Relaxed crystal structures

ZnTe (P6222), relaxed in r2SCAN+rVV10:
{"group": "P6_222", "cell": {"a": 4.272, "c": 9.674}, "sites": [["Zn", "3c", 0.5, 0, 0], ["Te", "3d", 0.5, 0, 0.5]]}

ZnS (P6222), relaxed in r2SCAN+rVV10:
{"group": "P6_222", "cell": {"a": 3.745, "c": 8.664}, "sites": [["Zn", "3c", 0.5, 0, 0], ["S", "3d", 0.5, 0, 0.5]]}

CdSe (P3221), relaxed in r2SCAN+rVV10:
{"group": "P3_221", "cell": {"a": 4.123, "c": 9.861}, "sites": [["Cd", "3a", 0.3896, 0, "2/3"], ["Se", "3b", 0.4374, 0, "1/6"]]}

CdTe (P6222), relaxed in r2SCAN+rVV10:
{"group": "P6_222", "cell": {"a": 4.526, "c": 10.426}, "sites": [["Cd", "3c", 0.5, 0, 0], ["Te", "3d", 0.5, 0, 0.5]]}

CdS (P6222), relaxed in r2SCAN:
{"group": "P6_222", "cell": {"a": 4.037, "c": 9.571}, "sites": [["Cd", "3c", 0.5, 0, 0], ["S", "3d", 0.5, 0, 0.5]]}
